Relaxed surfaces of W2TaCo2NiB3 (P21/c)

Miller indices refer to the conventional cell with roughly a = 6.6 Å, b = 6.6 Å, c = 8.7 Å, beta = 101.8°. A slab's termination, or an adsorbate's site, needn't be the most stable one. Unless it was free, the lattice is the bulk crystal's, which may come from another functional.

A (100) slab with B2Ni2Ta2 beyond the crystal's formula (20 B, 12 Co, 8 Ni, 8 Ta and 12 W atoms), relaxed in r2SCAN:
60
Lattice="6.6349 0 0 0 8.6704 0 0 0 24.7489" pbc="T T F"
B 2.523 3.344 7.592
B 0.795 7.679 7.592
Ta 2.107 1.083 7.715
Ta 1.21 5.418 7.715
Ni 6.253 0.654 8.136
Co 0.442 3.009 8.079
Ni 3.699 4.989 8.136
Co 2.876 7.344 8.079
B 4.22 0.241 8.436
B 5.732 4.576 8.436
W 4.47 2.564 8.527
W 5.483 6.899 8.527
B 0.85 1.528 9.63
B 2.468 5.863 9.63
W 2.145 3.517 9.851
W 1.172 7.852 9.851
Ni 2.936 1.031 10.122
Ni 0.381 5.366 10.122
Co 6.25 3.054 10.305
Co 3.703 7.389 10.305
Ta 5.442 0.61 10.63
Ta 4.51 4.945 10.63
B 4.142 2.605 10.822
B 5.811 6.94 10.822
B 0.806 3.947 11.755
B 2.511 8.282 11.755
W 1.164 1.632 11.961
W 2.154 5.967 11.961
Co 2.945 3.462 12.301
Co 0.373 7.797 12.301
Co 3.69 1.186 12.448
Co 6.262 5.521 12.448
W 5.471 3.016 12.788
W 4.481 7.352 12.788
B 5.829 0.701 12.993
B 4.124 5.036 12.993
B 2.493 2.043 13.926
B 0.824 6.378 13.926
Ta 1.193 4.038 14.119
Ta 2.125 8.374 14.119
Co 0.385 1.594 14.444
Co 2.932 5.929 14.444
Ni 3.698 3.617 14.627
Ni 6.254 7.952 14.627
W 4.49 1.131 14.898
W 5.463 5.467 14.898
B 5.785 3.12 15.119
B 4.167 7.455 15.119
W 2.165 2.084 16.222
W 1.152 6.419 16.222
B 0.903 0.072 16.312
B 2.415 4.407 16.312
Ni 0.382 3.994 16.613
Ni 2.936 8.329 16.613
Co 6.193 1.639 16.669
Co 3.759 5.974 16.669
Ta 4.528 3.565 17.034
Ta 5.425 7.9 17.034
B 4.112 1.304 17.157
B 5.84 5.639 17.157

A (100) slab with B4Co4W4 beyond the crystal's formula (28 B, 20 Co, 8 Ni, 8 Ta and 20 W atoms), relaxed in r2SCAN:
84
Lattice="6.6349 0 0 0 8.6704 0 0 0 29.0868" pbc="T T F"
B 2.498 0.93 7.556
B 0.819 5.265 7.556
W 1.194 3.022 7.826
W 2.123 7.357 7.826
Co 0.45 0.592 8.071
Co 2.867 4.927 8.071
Co 3.663 2.555 8.177
Co 6.29 6.89 8.177
B 5.716 2.148 8.419
B 4.236 6.483 8.419
W 4.473 0.113 8.53
W 5.48 4.448 8.53
B 2.517 3.411 9.638
B 0.8 7.746 9.638
Ta 2.158 1.052 9.862
Ta 1.159 5.387 9.862
Co 0.39 2.906 10.157
Co 2.928 7.241 10.157
Ni 6.253 0.609 10.35
Ni 3.699 4.944 10.35
W 4.505 2.499 10.64
W 5.447 6.834 10.64
B 4.186 0.145 10.811
B 5.766 4.481 10.811
B 0.839 1.512 11.801
B 2.479 5.848 11.801
W 2.147 3.494 11.974
W 1.17 7.83 11.974
Ni 2.94 1.034 12.316
Ni 0.378 5.37 12.316
Co 6.242 3.062 12.445
Co 3.71 7.397 12.445
Ta 5.459 0.603 12.826
Ta 4.493 4.938 12.826
B 4.143 2.595 13.003
B 5.809 6.93 13.003
B 0.807 3.949 13.905
B 2.511 8.284 13.905
W 1.166 1.626 14.124
W 2.152 5.961 14.124
Co 2.939 3.46 14.458
Co 0.379 7.795 14.458
Co 3.696 1.188 14.629
Co 6.256 5.523 14.629
W 5.469 3.022 14.962
W 4.483 7.358 14.962
B 5.828 0.699 15.182
B 4.124 5.035 15.182
B 2.492 2.053 16.084
B 0.826 6.388 16.084
Ta 1.176 4.045 16.261
Ta 2.142 8.38 16.261
Co 0.393 1.586 16.642
Co 2.925 5.921 16.642
Ni 3.695 3.614 16.771
Ni 6.257 7.949 16.771
W 4.488 1.154 17.113
W 5.465 5.489 17.113
B 5.796 3.136 17.286
B 4.156 7.471 17.286
B 0.869 0.167 18.276
B 2.448 4.503 18.276
W 2.129 2.149 18.447
W 1.188 6.484 18.447
Ni 0.382 4.039 18.736
Ni 2.936 8.375 18.736
Co 6.245 1.742 18.93
Co 3.707 6.077 18.93
Ta 4.477 3.596 19.225
Ta 5.476 7.931 19.225
B 4.118 1.237 19.449
B 5.835 5.572 19.449
W 1.155 0.2 20.557
W 2.162 4.535 20.557
B 0.919 2.5 20.668
B 2.399 6.835 20.668
Co 2.972 2.093 20.909
Co 0.345 6.428 20.909
Co 6.184 4.056 21.016
Co 3.768 8.391 21.016
W 5.441 1.626 21.261
W 4.512 5.961 21.261
B 4.137 3.718 21.531
B 5.816 8.053 21.531

A (100) slab with B2Ni4Ta4 beyond the crystal's formula (38 B, 24 Co, 16 Ni, 16 Ta and 24 W atoms), relaxed in r2SCAN:
118
Lattice="8.6704 0 0 0 13.2698 0 0 0 24.7489" pbc="T T F"
B 7.706 5.816 7.605
B 3.367 10.751 7.598
B 7.7 12.463 7.586
Ta 1.137 4.557 7.733
Ta 5.438 5.455 7.717
Ta 1.098 11.157 7.722
Ta 5.442 12.056 7.706
Ni 0.667 0.377 8.139
Co 7.408 3.772 8.067
Co 3.054 6.263 8.111
Ni 0.669 7.024 8.145
Ni 5.007 9.575 8.139
Co 7.356 10.389 8.084
Co 3.038 12.83 8.095
Ni 5.049 2.912 8.188
B 4.613 0.905 8.35
B 0.283 2.413 8.421
B 4.626 7.564 8.405
B 0.26 9.055 8.443
W 6.925 1.146 8.515
W 6.926 7.796 8.535
W 2.581 8.8 8.533
W 2.595 2.126 8.597
B 5.841 4.178 9.615
B 1.54 5.782 9.632
B 5.874 10.809 9.629
B 1.529 12.406 9.633
W 3.49 4.477 9.797
W 7.856 5.468 9.853
W 3.518 11.127 9.859
W 7.856 12.1 9.854
Ni 1.017 3.699 10.126
Ni 5.355 6.26 10.1
Ni 1.038 10.33 10.133
Ni 5.361 12.901 10.107
Co 3.04 0.399 10.299
Co 7.376 2.928 10.285
Co 3.046 7.031 10.34
Co 7.395 9.566 10.31
Ta 0.604 1.192 10.633
Ta 4.948 2.13 10.639
Ta 0.61 7.824 10.637
Ta 4.952 8.77 10.63
B 6.938 0.825 10.818
B 2.597 2.499 10.85
B 6.937 7.453 10.835
B 2.611 9.128 10.829
B 8.279 4.119 11.75
B 3.948 5.802 11.743
B 8.287 10.757 11.757
B 3.95 12.465 11.753
W 5.962 4.484 11.948
W 1.629 5.469 11.956
W 5.969 11.12 11.96
W 1.631 12.109 11.959
Co 3.46 3.701 12.292
Co 7.804 6.257 12.319
Co 3.464 10.331 12.304
Co 7.795 12.896 12.305
Co 5.524 0.374 12.444
Co 1.184 2.939 12.445
Co 5.514 7.013 12.43
Co 1.188 9.569 12.457
W 3.017 1.16 12.79
W 7.35 2.15 12.789
W 3.019 7.801 12.793
W 7.357 8.786 12.801
B 0.698 0.804 12.996
B 5.032 2.513 12.992
B 0.7 7.468 13.005
B 5.04 9.151 12.999
B 2.037 4.142 13.92
B 6.382 5.817 13.914
B 2.051 10.771 13.899
B 6.38 12.445 13.93
Ta 8.367 4.5 14.119
Ta 4.038 5.446 14.112
Ta 8.371 11.14 14.11
Ta 4.044 12.078 14.116
Co 5.923 3.703 14.439
Co 1.602 6.238 14.408
Co 5.942 10.342 14.464
Co 1.608 12.871 14.45
Ni 7.957 0.368 14.642
Ni 3.61 2.939 14.616
Ni 7.964 7.01 14.648
Ni 3.631 9.571 14.623
W 5.462 1.17 14.895
W 1.13 2.142 14.89
W 5.462 7.802 14.896
W 1.158 8.793 14.952
B 3.119 0.864 15.115
B 7.445 2.46 15.12
B 3.108 7.488 15.117
B 7.477 9.091 15.134
W 2.067 4.47 16.216
W 6.392 5.474 16.213
W 2.053 11.144 16.152
W 6.393 12.124 16.234
B 4.388 4.215 16.306
B 0.022 5.706 16.344
B 4.365 10.856 16.328
B 0.035 12.365 16.399
Ni 8.312 3.695 16.61
Ni 3.979 6.246 16.604
Co 1.594 7.006 16.638
Ni 8.269 10.358 16.561
Ni 3.981 12.893 16.61
Co 1.61 0.439 16.654
Co 5.962 2.881 16.664
Co 5.911 9.498 16.682
Ta 7.876 1.214 17.043
Ta 3.549 2.113 17.026
Ta 7.88 7.815 17.032
Ta 3.511 8.712 17.016
B 5.612 7.454 17.144
B 5.619 0.807 17.163
B 1.281 2.519 17.151

A (100) slab with B4Co2Ni4Ta4 beyond the crystal's formula (40 B, 26 Co, 16 Ni, 16 Ta and 24 W atoms), relaxed in r2SCAN:
122
Lattice="8.6704 0 0 0 13.2698 0 0 0 27.6523" pbc="T T F"
Co 2.503 9.588 7.857
B 3.326 4.11 9.039
B 7.652 5.841 9.038
B 3.405 10.834 8.982
B 7.685 12.489 9.033
Ta 1.047 11.162 9.111
Ta 1.066 4.527 9.166
Ta 5.391 5.418 9.171
Ta 5.436 12.098 9.17
Co 7.321 3.761 9.525
Co 2.98 6.195 9.509
Co 7.326 10.411 9.505
Co 2.976 12.852 9.515
Ni 0.645 0.389 9.582
Ni 4.972 2.934 9.588
Ni 0.625 7.037 9.577
Ni 4.989 9.565 9.582
B 4.557 0.902 9.908
B 0.223 2.427 9.904
B 4.553 7.526 9.928
W 6.885 1.159 9.988
W 2.546 2.173 9.981
W 6.868 7.774 9.981
W 2.556 8.76 9.978
B 0.135 9.063 10.047
B 5.858 4.167 11.081
B 1.526 5.793 11.07
B 5.86 10.794 11.067
B 1.527 12.421 11.074
W 3.509 4.491 11.305
W 7.842 5.465 11.298
W 3.505 11.115 11.277
W 7.852 12.102 11.303
Ni 1.025 3.707 11.578
Ni 5.36 6.251 11.586
Ni 1.044 10.323 11.551
Ni 5.363 12.88 11.576
Co 7.402 9.567 11.735
Co 3.054 0.388 11.755
Co 7.386 2.933 11.759
Co 3.057 7.026 11.754
Ta 0.608 1.192 12.078
Ta 4.941 2.124 12.082
Ta 0.605 7.815 12.097
Ta 4.938 8.764 12.084
B 6.937 0.825 12.281
B 2.6 2.495 12.279
B 6.934 7.46 12.279
B 2.609 9.137 12.309
B 8.282 4.126 13.203
B 3.948 5.822 13.204
B 8.281 10.763 13.201
B 3.946 12.458 13.203
W 5.967 4.478 13.418
W 1.629 5.474 13.409
W 5.962 11.118 13.407
W 1.633 12.106 13.402
Co 3.464 3.682 13.761
Co 7.797 6.26 13.753
Co 3.469 10.333 13.763
Co 7.8 12.896 13.755
Co 5.519 0.374 13.897
Co 1.179 2.937 13.889
Co 5.522 7.01 13.9
Co 1.184 9.588 13.891
W 7.357 2.152 14.245
W 3.019 7.796 14.243
W 7.351 8.792 14.234
W 3.015 1.164 14.251
B 0.702 0.812 14.45
B 0.7 7.448 14.449
B 5.036 9.144 14.449
B 5.037 2.507 14.452
B 2.039 4.132 15.343
B 6.385 5.81 15.374
B 2.048 10.775 15.373
B 6.381 12.445 15.372
Ta 8.38 4.506 15.569
Ta 4.043 5.455 15.555
Ta 8.377 11.146 15.57
Ta 4.04 12.078 15.574
Co 5.917 3.703 15.917
Co 1.591 6.243 15.898
Co 5.932 10.337 15.893
Co 1.594 12.882 15.897
Ni 7.955 0.389 16.076
Ni 3.604 2.947 16.101
Ni 7.958 7.019 16.066
Ni 3.623 9.563 16.075
W 5.466 1.167 16.35
W 1.139 8.779 16.347
W 1.143 2.154 16.376
W 5.476 7.805 16.354
B 3.121 0.849 16.579
B 7.458 2.476 16.585
B 3.122 7.477 16.582
B 7.461 9.103 16.572
B 4.513 4.206 17.605
W 2.092 4.509 17.674
W 6.45 5.495 17.671
B 0.095 5.744 17.724
B 4.425 10.843 17.748
W 2.102 11.097 17.671
W 6.434 12.111 17.665
B 0.091 12.368 17.744
Co 1.672 0.417 18.137
Co 5.993 2.859 18.147
Ni 8.33 3.704 18.071
Ni 4.023 6.233 18.076
Co 1.668 7.075 18.143
Co 5.997 9.509 18.127
Ni 8.346 10.336 18.065
Ni 4.003 12.881 18.07
Ta 7.883 1.171 18.482
Ta 3.601 2.108 18.541
Ta 7.928 7.852 18.481
Ta 3.582 8.743 18.487
B 5.634 0.781 18.619
B 5.666 7.429 18.615
B 1.322 9.16 18.614
B 1.243 2.436 18.67
Co 2.145 3.682 19.796

A (100) slab (24 B, 16 Co, 8 Ni, 8 Ta and 16 W atoms), relaxed in r2SCAN:
72
Lattice="6.6349 0 0 0 8.6704 0 0 0 26.8599" pbc="T T F"
B 0.879 2.778 7.544
B 2.438 7.113 7.544
W 1.236 0.527 7.806
W 2.081 4.863 7.806
Ni 2.896 2.435 7.981
Ni 0.421 6.77 7.981
Co 3.688 0.053 8.138
Co 6.264 4.388 8.138
Ta 5.464 1.984 8.449
Ta 4.488 6.319 8.449
B 4.18 3.984 8.524
B 5.773 8.32 8.524
B 2.521 0.965 9.588
B 0.797 5.3 9.588
W 1.16 2.96 9.826
W 2.158 7.295 9.826
Co 0.362 0.462 10.119
Co 2.955 4.797 10.119
Co 3.706 2.52 10.271
Co 6.246 6.855 10.271
W 4.49 0.028 10.604
W 5.463 4.363 10.604
B 5.812 2.045 10.814
B 4.14 6.381 10.814
B 2.504 3.389 11.734
B 0.813 7.725 11.734
Ta 2.141 1.05 11.925
Ta 1.176 5.385 11.925
Co 0.382 2.918 12.3
Co 2.936 7.253 12.3
Ni 6.24 0.61 12.438
Ni 3.712 4.945 12.438
W 4.482 2.486 12.767
W 5.47 6.821 12.767
B 4.16 0.136 12.952
B 5.792 4.471 12.952
B 0.843 1.518 13.908
B 2.474 5.853 13.908
W 2.153 3.503 14.092
W 1.165 7.838 14.092
Ni 2.923 1.044 14.422
Ni 0.394 5.379 14.422
Co 6.253 3.071 14.56
Co 3.699 7.406 14.56
Ta 5.459 0.604 14.935
Ta 4.494 4.939 14.935
B 4.131 2.599 15.126
B 5.822 6.934 15.126
B 0.822 3.943 16.046
B 2.495 8.279 16.046
W 1.172 1.626 16.255
W 2.145 5.961 16.255
Co 2.929 3.469 16.589
Co 0.389 7.804 16.589
Co 3.68 1.192 16.741
Co 6.272 5.527 16.741
W 5.475 3.029 17.034
W 4.477 7.364 17.034
B 5.838 0.689 17.271
B 4.114 5.024 17.271
B 2.455 2.004 18.336
B 0.862 6.34 18.336
Ta 1.171 4.005 18.411
Ta 2.147 8.34 18.411
Co 0.371 1.601 18.722
Co 2.947 5.936 18.722
Ni 3.739 3.554 18.879
Ni 6.214 7.889 18.879
W 4.554 1.126 19.054
W 5.399 5.461 19.054
B 5.755 3.211 19.316
B 4.197 7.546 19.316

A (100) slab with B2Ni4Ta4 beyond the crystal's formula (38 B, 24 Co, 16 Ni, 16 Ta and 24 W atoms), relaxed in r2SCAN:
118
Lattice="8.6704 0 0 0 13.2698 0 0 0 24.7489" pbc="T T F"
B 3.402 4.104 7.644
B 7.71 5.821 7.613
B 3.355 10.744 7.599
B 7.691 12.456 7.602
Ta 1.123 4.536 7.719
Ta 1.091 11.153 7.71
Ta 5.428 12.049 7.711
Ta 5.464 5.369 7.878
Ni 0.659 0.369 8.131
Ni 5.024 2.901 8.13
Co 7.404 3.752 8.078
Co 3.042 6.192 8.085
Ni 0.668 7.019 8.137
Ni 5 9.568 8.145
Co 7.354 10.387 8.085
Co 3.015 12.821 8.081
B 0.289 2.386 8.425
B 4.602 7.543 8.403
B 0.254 9.048 8.443
B 4.582 0.874 8.472
W 6.908 1.15 8.531
W 2.588 2.165 8.541
W 6.918 7.788 8.542
W 2.581 8.792 8.532
B 1.537 5.783 9.634
B 5.874 10.804 9.635
B 1.538 12.425 9.629
W 3.492 4.49 9.885
W 7.852 5.458 9.856
W 3.525 11.126 9.854
W 7.86 12.092 9.857
Ni 1.019 3.696 10.116
Ni 5.366 6.245 10.147
Ni 1.038 10.336 10.111
Ni 5.371 12.888 10.123
Co 3.065 0.389 10.315
Co 7.344 2.935 10.253
Co 3.054 7.028 10.315
Co 7.396 9.567 10.314
Ta 0.597 1.202 10.627
Ta 4.954 2.153 10.614
Ta 0.61 7.826 10.634
Ta 4.951 8.759 10.642
B 6.935 0.818 10.826
B 2.601 2.486 10.831
B 6.941 7.474 10.841
B 2.609 9.128 10.826
B 8.258 4.108 11.73
B 3.958 5.828 11.755
B 8.287 10.761 11.762
B 3.948 12.455 11.763
W 5.958 4.479 11.943
W 1.632 5.468 11.959
W 5.975 11.117 11.966
W 1.632 12.107 11.96
Co 3.45 3.683 12.32
Co 7.797 6.252 12.283
Co 3.473 10.328 12.305
Co 7.8 12.893 12.31
Co 5.518 0.377 12.439
Co 1.175 2.941 12.444
Co 1.198 9.587 12.429
Co 5.522 7.018 12.466
W 3.016 1.163 12.789
W 7.344 2.153 12.782
W 3.016 7.802 12.79
W 7.36 8.79 12.806
B 0.7 0.815 12.986
B 5.031 2.509 12.986
B 0.69 7.442 12.994
B 5.06 9.162 13.019
B 2.039 4.142 13.923
B 6.377 5.795 13.908
B 2.047 10.783 13.918
B 6.383 12.452 13.923
Ta 8.367 4.51 14.107
Ta 4.038 5.444 14.115
Ta 8.364 11.117 14.135
Ta 4.051 12.068 14.122
Co 5.922 3.702 14.435
Co 1.594 6.242 14.434
Co 1.583 12.881 14.434
Co 5.974 10.335 14.496
Ni 7.948 0.382 14.626
Ni 3.61 2.934 14.637
Ni 7.953 7.025 14.602
Ni 3.629 9.573 14.633
W 5.459 1.178 14.892
W 1.123 2.144 14.894
W 5.466 7.812 14.893
W 1.156 8.779 14.864
B 3.11 0.845 15.12
B 7.444 2.465 15.114
B 3.11 7.487 15.115
W 2.067 4.478 16.217
W 6.4 5.481 16.207
W 2.06 11.105 16.208
W 6.41 12.12 16.217
B 4.394 4.221 16.306
B 0.046 5.727 16.345
B 4.359 10.884 16.324
B 0.066 12.396 16.277
Ni 8.319 3.701 16.604
Ni 3.98 6.251 16.612
Ni 8.295 10.368 16.619
Ni 3.989 12.901 16.618
Co 1.633 0.449 16.668
Co 5.965 2.883 16.664
Co 1.606 7.078 16.664
Co 5.914 9.518 16.671
Ta 7.854 7.901 16.871
Ta 7.891 1.22 17.038
Ta 3.557 2.117 17.039
Ta 3.525 8.734 17.03
B 5.627 0.813 17.147
B 5.608 7.449 17.136
B 1.246 9.166 17.105
B 1.293 2.526 17.15

A (100) slab with B12Co12Ta4W8 beyond the crystal's formula (60 B, 44 Co, 16 Ni, 20 Ta and 40 W atoms), relaxed in r2SCAN:
180
Lattice="8.6704 0 0 0 13.2698 0 0 0 32.0044" pbc="T T F"
Co 4.556 7.196 7.666
Co 0.222 9.39 7.665
Ta 2.069 7.656 7.924
Ta 6.404 8.93 7.924
B 8.341 7.532 8.095
B 4.006 9.054 8.094
B 5.219 5.704 8.929
B 0.884 10.883 8.927
B 0.927 4.116 9.031
B 5.262 12.472 9.03
W 3.015 5.424 9.241
W 7.35 11.163 9.24
W 7.345 4.462 9.278
Co 0.47 6.205 9.33
Co 4.805 10.381 9.329
W 3.01 12.126 9.277
Co 6.819 7.027 9.415
Co 2.483 9.56 9.413
Co 4.901 3.721 9.509
Co 0.565 12.867 9.508
Co 6.873 0.351 9.644
Co 2.538 2.967 9.645
B 2.126 0.923 9.899
B 6.462 2.395 9.898
W 4.42 1.15 9.995
W 0.085 2.169 9.996
W 4.4 7.785 10.02
W 0.065 8.802 10.02
B 2.054 7.418 10.203
B 6.389 9.168 10.203
B 3.386 10.749 11.049
B 3.405 4.116 11.102
B 7.721 5.837 11.051
B 7.741 12.471 11.1
Ta 1.051 4.486 11.323
Ta 5.386 5.468 11.28
Ta 1.051 11.12 11.278
Ta 5.386 12.102 11.321
Co 7.242 3.706 11.623
Co 2.906 12.881 11.621
Co 2.912 6.25 11.661
Co 7.247 10.338 11.659
Ni 0.615 0.386 11.804
Ni 4.95 2.932 11.804
Ni 0.6 7.009 11.763
Ni 4.936 9.578 11.763
W 6.831 1.18 12.103
W 2.495 2.137 12.104
W 6.82 7.794 12.087
W 2.485 8.793 12.087
B 4.479 0.859 12.278
B 0.144 2.459 12.279
B 4.461 7.478 12.326
B 0.126 9.108 12.324
B 1.515 12.425 13.249
B 5.851 4.163 13.25
B 1.518 5.789 13.264
B 5.854 10.797 13.262
W 3.5 4.47 13.438
W 7.837 5.455 13.435
W 3.502 11.134 13.432
W 7.835 12.116 13.436
Ni 1.038 3.694 13.779
Ni 5.377 6.246 13.772
Ni 1.042 10.341 13.767
Ni 5.373 12.893 13.774
Co 3.06 0.396 13.905
Co 7.395 2.921 13.906
Co 3.065 7.03 13.912
Co 7.401 9.557 13.91
Ta 0.602 1.174 14.284
Ta 4.936 2.145 14.282
Ta 0.609 7.805 14.275
Ta 4.945 8.781 14.277
B 6.93 0.829 14.467
B 2.597 2.491 14.471
B 6.935 7.458 14.461
B 2.598 9.128 14.457
B 8.283 4.126 15.366
B 3.945 5.823 15.37
B 8.282 10.764 15.367
B 3.949 12.462 15.363
W 5.959 4.482 15.584
W 1.622 5.466 15.585
W 5.957 11.121 15.583
W 1.624 12.105 15.583
Co 3.46 3.7 15.931
Co 7.798 6.255 15.923
Co 3.461 10.331 15.913
Co 7.794 12.888 15.92
Co 5.524 0.381 16.084
Co 1.187 2.938 16.091
Co 5.521 7.014 16.081
Co 1.188 9.57 16.074
W 3.024 1.165 16.422
W 7.361 2.149 16.421
W 3.026 7.804 16.419
W 7.359 8.787 16.42
B 0.699 0.808 16.642
B 5.037 2.506 16.637
B 0.703 7.447 16.634
B 5.036 9.144 16.639
B 2.05 4.142 17.547
B 6.383 5.812 17.543
B 2.051 10.779 17.533
B 6.389 12.441 17.538
Ta 8.373 4.489 17.727
Ta 4.039 5.465 17.729
Ta 8.382 11.125 17.723
Ta 4.046 12.096 17.721
Co 5.917 3.712 18.094
Co 1.583 6.24 18.092
Co 5.924 10.348 18.098
Co 1.588 12.874 18.1
Ni 7.946 0.377 18.231
Ni 3.606 2.928 18.237
Ni 7.942 7.024 18.233
Ni 3.61 9.576 18.226
W 5.483 1.154 18.568
W 1.146 2.136 18.572
W 5.481 7.815 18.569
W 1.148 8.8 18.566
B 7.465 2.472 18.742
B 3.13 7.481 18.74
B 3.132 0.845 18.755
B 7.468 9.107 18.754
B 4.522 4.161 19.68
B 0.187 5.792 19.678
B 4.504 10.811 19.725
B 0.169 12.41 19.726
W 2.163 4.477 19.918
W 6.498 5.476 19.917
W 2.153 11.133 19.901
W 6.488 12.09 19.901
Ni 8.382 3.692 20.241
Ni 4.048 6.261 20.242
Ni 8.368 10.338 20.201
Ni 4.033 12.884 20.2
Co 6.071 2.932 20.345
Co 1.736 7.02 20.343
Co 1.742 0.389 20.383
Co 6.076 9.563 20.381
Ta 7.932 1.168 20.683
Ta 3.597 2.15 20.726
Ta 7.933 7.802 20.724
Ta 3.597 8.784 20.681
B 5.578 0.799 20.905
B 1.243 9.153 20.903
B 1.262 2.52 20.955
B 5.598 7.433 20.953
B 6.929 4.101 21.801
B 2.594 5.852 21.801
W 4.583 4.467 21.985
W 0.248 5.485 21.984
W 4.563 11.101 22.008
W 0.228 12.12 22.009
B 6.857 10.875 22.106
B 2.522 12.347 22.105
Co 2.11 10.303 22.359
Co 6.445 12.918 22.36
Co 4.083 0.403 22.496
Co 8.418 9.549 22.495
Co 2.165 3.709 22.591
Co 6.5 6.243 22.59
W 1.638 1.144 22.728
Co 8.513 2.888 22.675
Co 4.178 7.064 22.674
W 5.973 8.808 22.726
W 5.968 2.107 22.765
W 1.633 7.846 22.763
B 8.056 0.798 22.974
B 3.721 9.154 22.973
B 3.764 2.386 23.077
B 8.099 7.565 23.076
B 0.642 4.216 23.91
B 4.977 5.738 23.91
Ta 6.914 4.34 24.08
Ta 2.579 5.614 24.08
Co 4.426 3.88 24.339
Co 0.092 6.074 24.339

A (100) slab with B2Co4Ni2Ta2 beyond the crystal's formula (44 B, 32 Co, 16 Ni, 16 Ta and 28 W atoms), relaxed in r2SCAN:
136
Lattice="8.6704 0 0 0 13.2698 0 0 0 26.8599" pbc="T T F"
B 7.132 10.86 7.534
B 2.797 12.356 7.535
W 4.867 11.189 7.811
W 0.531 12.025 7.812
Ni 2.428 10.358 7.991
Ni 6.765 12.857 7.982
Ni 2.597 3.742 8.088
Ni 6.932 6.215 8.095
Co 4.388 0.39 8.159
Co 0.22 2.868 8.23
Co 4.556 7.085 8.24
Co 0.053 9.56 8.167
B 8.317 0.831 8.542
Ta 1.986 1.087 8.488
Ta 6.37 2.167 8.524
Ta 2.031 7.781 8.53
Ta 6.319 8.863 8.492
B 3.979 9.114 8.543
B 3.957 2.359 8.682
B 8.29 7.597 8.688
B 0.985 4.2 9.525
B 5.319 5.755 9.537
B 0.961 10.77 9.608
B 5.298 12.451 9.597
W 7.296 11.123 9.841
W 2.959 12.093 9.841
Co 4.809 3.708 9.919
W 7.35 4.482 9.866
W 3.018 5.472 9.869
Co 0.467 6.248 9.923
Co 4.788 10.308 10.138
Co 0.457 12.905 10.136
Co 6.851 0.417 10.24
Co 2.51 9.528 10.25
Co 2.537 2.901 10.27
Co 6.866 7.053 10.279
W 4.377 1.138 10.632
W 0.051 2.154 10.613
W 4.385 7.801 10.624
W 0.04 8.809 10.643
B 2.047 0.802 10.841
B 6.381 2.507 10.822
B 2.043 7.442 10.83
B 6.381 9.148 10.848
B 3.383 4.144 11.735
B 7.717 5.817 11.736
B 3.387 10.751 11.74
B 7.724 12.462 11.739
Ta 1.045 4.496 11.9
Ta 5.378 5.467 11.919
Ta 5.388 12.088 11.932
Ta 1.051 11.122 11.95
Co 7.24 3.704 12.29
Co 2.905 6.259 12.298
Co 7.253 10.339 12.321
Co 2.916 12.873 12.313
Ni 0.61 0.394 12.447
Ni 4.94 2.939 12.377
Ni 0.6 7.016 12.394
Ni 4.941 9.556 12.46
W 6.821 1.167 12.759
W 2.484 2.158 12.753
W 6.813 7.795 12.774
W 2.479 8.785 12.781
B 4.468 0.841 12.948
B 0.138 2.481 12.944
B 4.466 7.476 12.97
B 0.127 9.107 12.974
B 5.861 4.163 13.886
B 1.523 5.793 13.89
B 5.851 10.789 13.916
B 1.521 12.429 13.912
W 3.51 4.485 14.079
W 7.846 5.475 14.085
W 3.505 11.112 14.107
W 7.839 12.103 14.101
Ni 1.048 3.714 14.4
Ni 5.379 12.876 14.412
Co 3.072 0.397 14.547
Co 7.406 2.931 14.539
Ni 5.389 6.254 14.466
Ni 1.049 10.331 14.482
Co 3.084 7.011 14.561
Co 7.419 9.566 14.57
Ta 0.6 1.182 14.928
Ta 4.938 2.148 14.909
Ta 0.611 7.802 14.941
Ta 4.944 8.774 14.96
B 6.935 0.808 15.121
B 2.602 2.519 15.119
B 6.943 7.453 15.123
B 2.605 9.126 15.124
B 8.278 4.122 16.012
B 3.945 5.827 16.03
B 8.278 10.763 16.038
B 3.942 12.468 16.019
W 5.948 4.46 16.216
W 1.604 5.469 16.236
W 5.938 11.116 16.247
W 1.612 12.132 16.228
Co 3.479 3.741 16.61
Co 7.793 6.216 16.581
Co 3.452 10.368 16.59
Co 7.808 12.852 16.62
Co 5.532 0.364 16.724
Co 1.201 2.962 16.722
Co 5.522 7.022 16.937
Co 1.18 9.562 16.941
W 3.029 1.176 17.018
W 7.363 2.147 17.018
W 2.97 7.798 16.991
W 7.309 8.788 16.994
B 0.691 0.819 17.263
B 5.028 2.5 17.252
B 0.67 7.515 17.323
B 5.004 9.07 17.335
B 6.369 5.673 18.172
B 2.032 10.911 18.177
B 2.01 4.156 18.317
Ta 3.958 5.489 18.33
Ta 8.289 11.103 18.336
B 6.342 12.439 18.318
Ta 8.34 4.406 18.368
Ta 4.002 12.183 18.372
Co 1.433 6.185 18.62
Co 5.768 10.402 18.629
Co 5.936 3.71 18.693
Co 1.601 12.88 18.701
Ni 7.728 7.055 18.765
Ni 3.392 9.528 18.771
Ni 7.894 0.413 18.878
Ni 3.56 2.911 18.869
W 5.458 1.245 19.048
W 1.122 2.081 19.048
B 3.192 0.914 19.325
B 7.527 2.41 19.326
